Relaxed structures from a DFT study of interstitial H near the interface of amorphous HfO2 on amorphous In3GaZn2O8

They can include metastable forms and reference structures, such as a clean host or a free molecule. Learned potentials proposed many of the starting structures, and made any amorphous part.

A periodic cell (Ga20HHf80In60O320Zn40, charge -1), relaxed in HSE06:
521
Lattice="11 11 0 -11 11 0 0 0 26.6804" pbc="T T T"
O 4.342 5.784 0.324
In 1.721 9.242 0.264
O 4.341 16.789 0.324
In 1.714 20.246 0.262
O -5.958 11.038 0.532
O 5.044 11.032 0.531
O -7.526 8.293 0.715
O 3.481 8.289 0.717
Ga 0.832 4.075 0.756
Ga 0.832 15.079 0.751
O -0.491 5.394 0.919
O -0.491 16.399 0.921
In -1.358 1.821 0.96
In -1.36 12.829 0.953
O 0.412 7.783 1.114
Zn -5.932 12.894 1.113
Zn 5.067 12.889 1.11
O 0.404 18.79 1.115
O -3.964 5.312 1.428
Zn -4.097 7.399 1.419
Zn 6.901 7.4 1.423
O -3.967 16.313 1.428
O -3.57 9.678 1.468
O 7.427 9.676 1.468
O -2.143 7.36 1.565
O -2.146 18.36 1.562
In -1.391 9.403 1.792
In -1.394 20.4 1.795
O 0.603 2.587 1.916
O 0.697 10.214 1.894
In -9.093 11.944 1.927
In 1.901 11.944 1.929
O 0.602 13.591 1.91
O 0.693 21.22 1.894
O 1.942 5.066 1.966
In -6.151 9.525 1.955
In 4.85 9.523 1.96
O 1.939 16.07 1.964
In 3.665 6.529 2.105
In 3.657 17.533 2.103
Zn -3.785 11.42 2.303
Zn 7.214 11.416 2.307
In -2.1 5.273 2.356
Ga 0.735 6.461 2.401
O -7.439 13.156 2.441
O 3.558 13.156 2.435
Zn -5.058 15.139 2.447
Zn 5.941 15.136 2.442
In -2.104 16.281 2.357
Ga 0.728 17.463 2.398
O -1.765 11.418 2.481
O 9.231 11.414 2.491
O -4.548 13.294 2.513
O 6.447 13.289 2.519
O -1.826 3.211 2.776
O -5.624 7.633 2.752
O 5.379 7.631 2.761
O -1.825 14.219 2.771
O -7.894 10.411 2.92
O 3.106 10.411 2.921
Zn 3.025 3.824 3.276
O 2.12 7.366 3.258
Zn 3.023 14.824 3.272
O 2.111 18.369 3.258
O 4.608 5.043 3.444
O 4.605 16.043 3.435
O -5.24 10.714 3.544
O 5.762 10.709 3.55
O -0.509 5.989 3.654
In 1.52 9.254 3.693
O -0.511 16.987 3.657
In 1.514 20.259 3.69
Zn 4.202 11.847 3.848
O -0.755 9.106 3.881
Zn -6.804 11.842 3.858
O -0.76 20.102 3.885
In 0.004 3.342 4.013
Zn 7.768 13.442 3.984
Zn -3.231 13.452 3.978
In 0 14.355 4.006
O -3.107 5.63 4.241
O -3.111 16.633 4.247
O 0.643 1.276 4.324
O 0.646 12.286 4.309
In -1.075 11.123 4.525
In 9.922 11.115 4.541
In -5.247 6.588 4.659
In 5.757 6.584 4.677
In -1.782 7.395 4.666
In -1.778 18.393 4.685
O 1.847 3.999 4.756
O 1.844 15.002 4.755
O -3.738 8.109 4.85
O 7.265 8.106 4.869
O -3.007 11.687 4.942
O 7.991 11.679 4.959
In -4.386 9.944 5.319
In 6.609 9.942 5.329
O -7.553 12.308 5.516
O 3.449 12.312 5.503
O -1.2 3.682 5.642
O -1.206 14.678 5.639
O 3.813 6.898 5.673
O -9.181 9.305 5.735
O 1.82 9.274 5.74
O -3.942 14.102 5.688
O 7.063 14.098 5.693
O 3.81 17.913 5.656
Ga -2.914 4.657 5.857
Ga -2.918 15.661 5.864
In 2.592 5.25 6.235
In 2.586 16.269 6.223
O -4.688 5.528 6.346
O -6.279 9.709 6.309
O 4.71 9.704 6.312
In -9.493 12.086 6.27
In 1.507 12.111 6.253
O -4.683 16.526 6.371
O -1.123 7.906 6.549
Ga -7.672 8.474 6.501
Ga 3.329 8.458 6.516
O -0.368 11.011 6.526
O 10.624 11.002 6.544
O -1.102 18.899 6.563
Ga -6.764 11.396 6.926
Ga 4.235 11.399 6.915
Zn -5.496 14.6 6.888
Zn 5.501 14.598 6.876
Zn 0.294 9.149 6.976
In -3.397 12.425 6.96
In 7.598 12.42 6.98
Zn 0.308 20.149 6.998
O -3.578 10.359 7.197
O 7.392 10.356 7.217
O -5.454 12.568 7.401
O 5.538 12.574 7.395
O 3.83 4.258 7.507
O -2.195 5.293 7.457
O 1.009 5.493 7.491
O 3.83 15.272 7.485
O -2.185 16.299 7.457
O 1.003 16.505 7.484
In -0.436 3.95 7.677
In -0.437 14.959 7.67
O 0.839 2.227 7.925
Ga -1.868 7.026 7.94
O -8.288 11.25 7.914
O 2.705 11.267 7.896
O 0.834 13.238 7.912
Ga -1.848 18.028 7.962
O -1.926 2.295 8.066
O -1.929 13.292 8.065
Zn -4.656 6.058 8.168
Zn -4.613 17.038 8.21
O 2.793 19.103 8.22
O 2.815 8.09 8.251
In -0.713 11.554 8.567
In 10.278 11.556 8.586
O -3.477 7.55 8.729
O -3.452 18.536 8.748
O -4.663 15.054 8.807
O 6.328 15.089 8.801
O 0.465 9.741 8.859
O 0.444 20.739 8.886
Zn 1.458 6.7 8.989
Zn 1.468 17.705 8.986
In 6.995 9.606 9.089
In -3.978 9.654 9.084
O -0.611 6.997 9.285
O -0.601 18.011 9.325
Zn -5.589 12.314 9.424
Zn 5.405 12.31 9.423
Zn -8.888 12.918 9.374
Zn 2.113 12.924 9.352
In -8.413 9.751 9.542
In 2.604 9.776 9.517
In 4.304 15.456 9.539
In 4.311 4.451 9.559
O -5.988 10.379 9.567
O 4.978 10.388 9.567
O -1.97 10.023 9.726
O 8.994 10.035 9.733
O -3.716 12.231 9.712
O 7.272 12.289 9.718
In -2.987 3.362 9.755
O -0.975 4.212 9.797
O -5.746 6.423 9.825
In -2.979 14.342 9.751
O -0.981 15.225 9.787
O 5.297 6.378 9.862
O -7.027 13.445 9.897
O 3.965 13.449 9.867
O 2.658 16.619 10.234
O 2.658 5.639 10.251
Ga -0.51 8.775 10.258
Ga -0.54 19.794 10.29
O -0.599 1.178 10.536
O -0.591 12.18 10.515
O 1.297 7.998 10.703
O -8.69 11.43 10.735
O 2.291 11.433 10.724
O 1.4 18.995 10.682
Ga -1.216 5.88 10.777
Ga -1.21 16.899 10.811
In -4.01 7.045 10.984
In 7.022 7.043 11.121
In 3.783 7.174 11.096
O 6.556 9.024 11.115
In 3.754 18.167 11.132
O 1.621 2.942 11.191
O -3.011 5.254 11.159
O -4.352 9.069 11.156
In -2.493 11.561 11.245
In 8.487 11.574 11.245
O 1.641 13.943 11.177
O -2.991 16.249 11.178
O -1.852 7.644 11.323
O -1.828 18.668 11.391
O 3.527 9.129 11.536
Ga -5.837 10.121 11.533
Ga 5.124 10.118 11.549
In -0.407 2.993 11.626
O -7.416 9.14 11.555
In -0.402 14.008 11.573
O -2.495 2.701 11.779
Zn 0.744 11.364 11.844
O -2.503 13.682 11.765
Zn -10.244 11.356 11.851
In -7.456 12.899 11.937
In 3.527 12.914 11.908
O -0.158 20.64 12.033
O 4.019 4.04 12.12
In 2.012 4.766 12.106
O -0.204 9.668 12.078
O 4.047 15.052 12.101
In 2.033 15.766 12.094
O -0.146 5.217 12.166
O -5.576 11.871 12.219
O 5.363 11.886 12.199
O -0.132 16.155 12.163
O -5.584 6.74 12.54
O 5.329 6.735 12.552
In 1.32 8.301 12.776
In 1.345 19.289 12.762
Zn -2.97 4.2 12.915
O 7.885 10.689 12.949
Zn -2.965 15.191 12.911
O -2.939 10.687 13.025
In -1.882 8.78 13.082
O 2.65 17.577 13.141
O -0.201 1.426 13.193
O 2.552 6.566 13.199
O -0.173 12.506 13.154
In -1.829 19.79 13.239
Ga 4.945 5.079 13.277
Ga 4.963 16.093 13.269
O -8.395 11.996 13.566
O 2.609 11.978 13.554
O 5.189 9.846 13.653
O -5.789 9.856 13.694
O -4.628 15.084 13.794
O 6.38 15.098 13.819
O -0.208 18.348 13.793
O 1.196 3.919 13.936
O -0.306 7.484 13.857
O 1.28 14.9 13.944
O -3.319 18.507 13.905
Zn -5.133 8.041 13.978
Zn 5.874 8.048 13.977
O -3.272 7.752 14.114
Hf -4.631 11.409 14.208
Hf 6.354 11.443 14.164
Zn 3.378 10.348 14.326
Zn -7.637 10.372 14.331
O -1.825 4.622 14.422
Hf -0.028 5.572 14.369
O -1.822 15.56 14.428
Hf -0.014 16.502 14.382
O 2.232 19.761 14.648
Hf 1.133 2.006 14.715
O 2.223 8.76 14.656
Zn 9.827 11.371 14.668
Zn -1.203 11.741 14.694
Hf 1.207 13.005 14.684
H -1.359 20.615 14.769
O 4.311 5.289 15.019
O 4.311 16.308 15.006
O -5.785 12.918 15.099
O 5.198 12.95 15.115
Hf 3.128 6.986 15.339
O 8.053 11.663 15.318
Hf 3.135 17.999 15.344
O 0.497 10.951 15.398
O -2.91 11.462 15.382
O -10.376 11.045 15.506
Zn -2.739 17.679 15.506
Zn -2.713 6.712 15.575
O -0.555 2.473 15.687
O -6.103 7.975 15.68
O 4.891 7.976 15.665
O -0.536 13.452 15.659
O 1.488 5.901 15.83
Hf -5.181 14.89 15.769
Hf 5.801 14.919 15.791
O 1.506 16.887 15.829
O -5.091 10.781 16.21
O 5.899 10.765 16.166
O -8.521 13.371 16.23
O 2.465 13.355 16.236
O -0.996 16.94 16.246
O -0.987 5.956 16.256
O -7.809 10.676 16.313
O 3.137 10.706 16.284
Hf -1.74 3.869 16.43
O -4.081 5.491 16.397
O -3.52 13.802 16.396
Hf -1.746 14.852 16.446
O -4.049 16.438 16.389
O 7.452 13.879 16.465
Hf -9.574 9.731 16.715
Hf 1.382 9.732 16.672
Hf -6.65 12.217 16.849
Hf 4.345 12.21 16.84
O 7.653 7.948 17.005
O -3.353 7.954 17.072
Hf -5.185 8.939 17.203
Hf 5.821 8.943 17.183
O 2.492 7.829 17.267
Hf -3.219 11.91 17.311
Hf 7.783 11.951 17.266
O -6.326 14.401 17.35
O 2.508 18.82 17.272
O -0.196 8.296 17.385
O 4.619 14.418 17.356
O -0.176 19.292 17.381
O 0.145 4.137 17.618
Hf 0.645 6.415 17.642
O 9.466 10.706 17.631
O 0.152 15.118 17.602
Hf 0.644 17.405 17.627
O -1.527 10.694 17.669
Hf 2.021 3.318 17.899
Hf 2.044 14.322 17.906
O -1.751 2.094 18.244
O -2.352 4.685 18.223
O -1.741 13.09 18.235
O -2.357 15.662 18.224
Hf -1.952 8.818 18.346
O -5.054 12.278 18.336
O 5.947 12.28 18.312
Hf -3.914 17.029 18.339
Hf -1.95 19.823 18.299
Hf -3.912 6.031 18.356
O -5.677 7.403 18.448
O 5.327 7.399 18.425
O -6.492 9.898 18.548
O 4.504 9.9 18.52
O -3.771 10.033 18.539
O 7.226 10.02 18.509
O -9.688 10.666 18.504
O 1.299 10.678 18.472
O 2.193 5.187 18.715
O -7.631 12.902 18.686
O 3.372 12.885 18.681
O 2.185 16.192 18.716
O 0.902 2.136 19.114
O 0.914 13.145 19.124
Hf -0.517 0.582 19.212
Hf -0.501 11.579 19.219
O -5.004 15.82 19.336
O 5.988 15.81 19.331
Hf -0.949 3.692 19.428
Hf -7.36 8.155 19.408
Hf 3.635 8.153 19.384
Hf -5.752 14.007 19.445
Hf 5.246 13.999 19.442
Hf -0.935 14.688 19.431
O -0.303 5.899 19.518
O -2.643 7.206 19.508
O -0.303 16.892 19.505
O -2.639 18.208 19.471
O 1.521 7.735 19.761
O 1.527 18.742 19.77
O -0.97 9.504 20
Hf -5.099 10.707 20.037
Hf 5.91 10.704 20.013
O -0.973 20.507 19.967
Hf -8.5 11.692 20.093
Hf 2.507 11.683 20.088
O 6.83 13.445 20.514
O -4.169 13.452 20.518
Hf 1.541 5.791 20.63
Hf 1.538 16.797 20.631
O -1.166 1.952 20.697
O -2.277 4.513 20.74
O 3.642 6.572 20.656
O 2.729 9.724 20.744
O -6.48 12.048 20.734
O 4.526 12.038 20.725
O -1.156 12.953 20.698
O -2.268 15.512 20.738
O 3.641 17.561 20.662
O -8.274 9.736 20.762
O -5.924 9.036 20.924
O 5.081 9.039 20.902
O 0.493 4.001 21.031
O -10.364 11.206 21
O 0.649 11.2 21
O 0.499 15.003 21.033
Hf -1.687 6.355 21.139
Hf -1.693 17.361 21.12
Hf 0.718 9.088 21.189
O -6.695 14.699 21.153
O 4.312 14.692 21.156
Hf 0.711 20.096 21.181
O -3.679 10.647 21.399
O 7.325 10.646 21.38
O -8.697 12.939 21.723
O 2.313 12.933 21.718
O 0.117 6.995 21.89
O 0.107 17.994 21.88
Hf -3.507 14.502 21.996
Hf 7.489 14.495 21.993
Hf 0.318 2.159 22.07
O -2.947 7.616 22.107
Hf 0.331 13.16 22.069
O -2.954 18.618 22.09
Hf 4.399 5.501 22.227
Hf 4.398 16.497 22.235
O -4.583 5.219 22.395
O -4.584 16.22 22.39
O 2.266 5.647 22.533
O 2.262 16.645 22.535
Hf 3.914 9.149 22.589
Hf -7.099 9.156 22.604
Hf -2.781 9.53 22.668
Hf 8.214 9.531 22.658
Hf -6.842 13.159 22.653
Hf 4.163 13.152 22.652
O 1.975 8.574 22.824
O -0.766 9.413 22.799
O 1.962 19.574 22.824
O -0.773 20.415 22.788
O -2.133 5.372 23.084
O 4.216 11.042 23.122
O -6.79 11.05 23.128
O -2.137 16.373 23.078
O -2.102 2.625 23.275
O -6.208 7.382 23.28
O 4.806 7.383 23.271
O -4.802 13.371 23.263
O 6.2 13.366 23.263
O -2.104 13.625 23.277
O 4.042 4.059 23.638
O 4.041 15.053 23.641
O 0.603 0.686 23.72
O 0.606 11.687 23.72
O 0.425 3.257 23.817
Hf -3.723 6.591 23.803
Hf 1.355 6.878 23.817
O 0.427 14.257 23.814
Hf -3.727 17.594 23.796
Hf 1.352 17.876 23.815
O 8.622 10.919 24.245
O -3.708 8.651 24.27
O 7.291 8.653 24.262
O -2.375 10.918 24.252
Hf -1.28 15.224 24.546
Hf -1.277 4.222 24.551
O -7.787 12.839 24.567
O 3.214 12.83 24.562
Hf -0.477 10.259 24.687
Hf -3.457 12.71 24.67
Hf 7.545 12.708 24.671
Hf -0.482 21.258 24.682
O 3.757 9.212 24.848
O -0.057 5.92 24.909
O -7.249 9.219 24.852
O -4.856 11.202 24.945
O 6.143 11.203 24.945
O -0.06 16.92 24.908
O -5.235 5.815 25.003
O 5.767 5.815 25.001
O 2.818 6.317 25.041
O 2.813 17.32 25.044
O 0.598 8.518 25.24
O 0.591 19.517 25.238
Hf 1.171 1.912 25.256
Hf -6.866 11.133 25.269
Hf 4.134 11.125 25.266
Hf 1.174 12.914 25.255
O -2.96 3.515 25.48
O -2.576 6.252 25.487
O -2.959 14.516 25.481
O -2.578 17.256 25.481
Hf 3.851 4.347 25.603
Hf -6.505 7.406 25.585
Hf 4.499 7.402 25.586
Hf 3.853 15.351 25.606
Hf -3.692 9.903 26.075
Hf 7.306 9.902 26.074
O -0.148 0.579 26.188
O -0.404 3.128 26.211
O -1.69 9.159 26.218
O -0.146 11.586 26.19
O -0.403 14.135 26.206
O -1.695 20.16 26.215
O 2.162 3.522 26.279
Zn -4.234 4.695 26.305
O 2.165 14.523 26.277
Zn -4.236 15.696 26.304
Hf -0.965 7.117 26.364
O -5.733 14.2 26.409
O 5.266 14.204 26.416
Hf -0.969 18.119 26.36
O -8.62 11.302 26.506
O 2.382 11.297 26.506
O -4.953 8.318 26.556
O 6.052 8.313 26.553
O -3.04 11.974 26.626
O 7.962 11.971 26.627
